Relaxed structures: P63/mmc Hf(0001) on P63/mmc LaSeF(10-10)

12 cells of Hf(0001) on 3 of LaSeF(10-10), with [11-20] along [1-21-3]; the film is strained by +2.3% and −4.0% in the plane and +0.0% along its normal. The learned potential PET-MAD placed the film on the substrate, for up to three pairs of terminations. DFT then relaxed up to 6 Å on each side of the interface, with the rest of the substrate held and the rest of the film rigid, and the same atoms of each slab alone.

The interface (F30Hf60La30Se30), relaxed in r2SCAN+rVV10:
150
Lattice="4.2054 8.193 0 -8.4107 8.193 0 0 0 44.8" pbc="T T F"
F 0 2.047 6.907
F -4.205 10.24 6.907
F 0 10.24 6.907
La -2.103 2.048 8.118
La -6.308 10.241 8.118
La -2.103 10.241 8.118
Se -4.205 4.127 9.274
Se 0.001 4.127 9.274
Se -4.205 8.161 9.275
Se 0 8.161 9.275
Se -4.205 12.32 9.274
Se -4.205 16.354 9.275
F -2.101 2.046 10.477
La -2.103 6.142 10.469
La 2.102 6.142 10.469
F -6.307 10.239 10.477
F -2.101 10.239 10.477
La -2.103 14.335 10.469
La 0.001 2.049 11.685
F -4.204 6.142 11.71
F 0.001 6.142 11.71
La -4.204 10.242 11.685
La 0.002 10.242 11.685
F -4.204 14.335 11.71
Se -2.106 4.101 12.909
Se 2.099 4.101 12.909
Se -6.312 8.185 12.908
Se -2.106 8.185 12.908
Se 2.099 8.185 12.908
Se -2.106 12.294 12.909
F 0 2.048 14.123
La -4.205 6.145 14.123
La 0 6.145 14.123
F -4.205 10.241 14.123
F 0 10.241 14.123
La -4.205 14.338 14.123
La -2.103 2.048 15.337
F -6.308 6.145 15.337
F -2.103 6.145 15.337
F 2.103 6.145 15.337
La -6.308 10.241 15.337
La -2.103 10.241 15.337
Se 0 0 16.551
Se -4.205 4.096 16.551
Se 0 4.096 16.551
Se -4.205 8.193 16.551
Se 0 8.193 16.551
Se -4.205 12.289 16.551
F -2.103 2.048 17.765
La -6.308 6.145 17.765
La -2.103 6.145 17.765
La 2.103 6.145 17.765
F -6.308 10.241 17.765
F -2.103 10.241 17.765
La 0 2.048 18.979
F -4.205 6.145 18.979
F 0 6.145 18.979
La -4.205 10.241 18.979
La 0 10.241 18.979
F -4.205 14.338 18.979
Se -2.107 4.059 20.2
Se -6.314 8.198 20.199
Se -2.095 8.211 20.208
Se 2.094 8.22 20.196
Se -6.312 12.259 20.21
Se -2.094 12.265 20.198
La -4.216 6.182 21.348
La -0.009 6.138 21.394
F -4.205 10.206 21.433
La -4.191 14.299 21.367
F -0.009 1.926 21.5
F 0.003 10.324 21.531
F -2.185 6.054 22.53
F 2.16 6.24 22.53
F -2.083 14.296 22.534
La -6.308 10.224 22.691
La -2.11 10.185 22.722
La 2.101 10.196 22.757
Se -0.02 4.112 23.756
Se -4.185 12.27 23.774
Se -0.014 8.129 23.854
Se -4.231 8.183 23.857
Se 0.038 0.089 24.291
Se 0.005 12.018 24.415
La 2.117 6.06 24.895
La -2.15 6.173 24.915
La -2.105 14.261 24.922
F -4.403 6.522 26.557
F -5.302 12.526 26.602
F 0.486 4.23 26.698
Hf -0.114 11.337 27.269
Hf -7.893 8.509 27.353
Hf -4.76 8.625 27.668
Hf -1.293 3.229 27.824
Hf -3.229 11.402 27.801
Hf 1.58 8.591 27.873
Hf -1.5 8.665 27.911
Hf -6.5 11.236 27.86
Hf 0.15 5.958 28.003
Hf -4.985 14.152 28.045
Hf -2.887 5.868 28.058
Hf -1.952 14.088 28.072
Hf 0.261 2.204 30.208
Hf -3.282 7.741 30.226
Hf -6.419 7.802 30.185
Hf -4.874 10.402 30.223
Hf 1.309 10.456 30.19
Hf -4.52 4.879 30.292
Hf 1.751 4.913 30.283
Hf 3.094 7.768 30.346
Hf -1.757 10.473 30.255
Hf -1.353 4.923 30.383
Hf -0.046 7.712 30.351
Hf -3.524 13.093 30.364
Hf -1.202 3.148 32.821
Hf -2.954 5.879 32.821
Hf 0.2 5.879 32.821
Hf -7.86 8.61 32.821
Hf -4.706 8.61 32.821
Hf -1.552 8.61 32.821
Hf 1.602 8.61 32.821
Hf -6.459 11.341 32.821
Hf -3.305 11.341 32.821
Hf -0.151 11.341 32.821
Hf -5.057 14.072 32.821
Hf -1.903 14.072 32.821
Hf 0.325 2.262 35.383
Hf -4.581 4.993 35.383
Hf -1.427 4.993 35.383
Hf 1.727 4.993 35.383
Hf -6.334 7.724 35.383
Hf -3.18 7.724 35.383
Hf -0.026 7.724 35.383
Hf 3.128 7.724 35.383
Hf -4.932 10.455 35.383
Hf -1.778 10.455 35.383
Hf 1.376 10.455 35.383
Hf -3.53 13.186 35.383
Hf -1.232 3.172 37.806
Hf -2.984 5.903 37.806
Hf 0.17 5.903 37.806
Hf -7.891 8.634 37.806
Hf -4.737 8.634 37.806
Hf -1.583 8.634 37.806
Hf 1.571 8.634 37.806
Hf -6.489 11.365 37.806
Hf -3.335 11.365 37.806
Hf -0.181 11.365 37.806
Hf -5.087 14.096 37.806
Hf -1.933 14.096 37.806

The strained slab of P63/mmc Hf(0001) alone (Hf60), relaxed in r2SCAN+rVV10:
60
Lattice="4.2054 8.193 0 -8.4107 8.193 0 0 0 23.04" pbc="T T F"
Hf -1.247 3.107 6.585
Hf -2.999 5.838 6.585
Hf 0.155 5.838 6.585
Hf -7.905 8.569 6.586
Hf -4.751 8.568 6.585
Hf -1.597 8.569 6.585
Hf 1.557 8.569 6.585
Hf -6.504 11.301 6.585
Hf -3.349 11.3 6.585
Hf -0.196 11.3 6.585
Hf -5.102 14.031 6.585
Hf -1.948 14.031 6.585
Hf 0.3 2.189 8.956
Hf -4.607 4.92 8.956
Hf -1.453 4.92 8.956
Hf 1.701 4.92 8.956
Hf -6.359 7.651 8.956
Hf -3.205 7.651 8.957
Hf -0.051 7.651 8.956
Hf 3.103 7.651 8.956
Hf -4.958 10.382 8.955
Hf -1.803 10.382 8.956
Hf 1.351 10.382 8.956
Hf -3.555 13.113 8.956
Hf -1.206 3.097 11.52
Hf -2.959 5.828 11.52
Hf 0.195 5.828 11.52
Hf -7.865 8.559 11.52
Hf -4.711 8.559 11.52
Hf -1.557 8.559 11.52
Hf 1.597 8.559 11.52
Hf -6.463 11.29 11.52
Hf -3.309 11.29 11.52
Hf -0.155 11.29 11.52
Hf -5.061 14.021 11.52
Hf -1.907 14.021 11.52
Hf 0.32 2.211 14.082
Hf -4.586 4.942 14.082
Hf -1.432 4.942 14.082
Hf 1.722 4.942 14.082
Hf -6.338 7.673 14.082
Hf -3.184 7.673 14.082
Hf -0.03 7.673 14.082
Hf 3.124 7.673 14.082
Hf -4.936 10.404 14.082
Hf -1.782 10.404 14.082
Hf 1.372 10.404 14.082
Hf -3.535 13.135 14.082
Hf -1.237 3.121 16.505
Hf -2.989 5.852 16.505
Hf 0.165 5.852 16.505
Hf -7.895 8.583 16.505
Hf -4.741 8.583 16.505
Hf -1.587 8.583 16.505
Hf 1.567 8.583 16.505
Hf -6.493 11.314 16.505
Hf -3.339 11.314 16.505
Hf -0.185 11.314 16.505
Hf -5.091 14.045 16.505
Hf -1.938 14.045 16.505
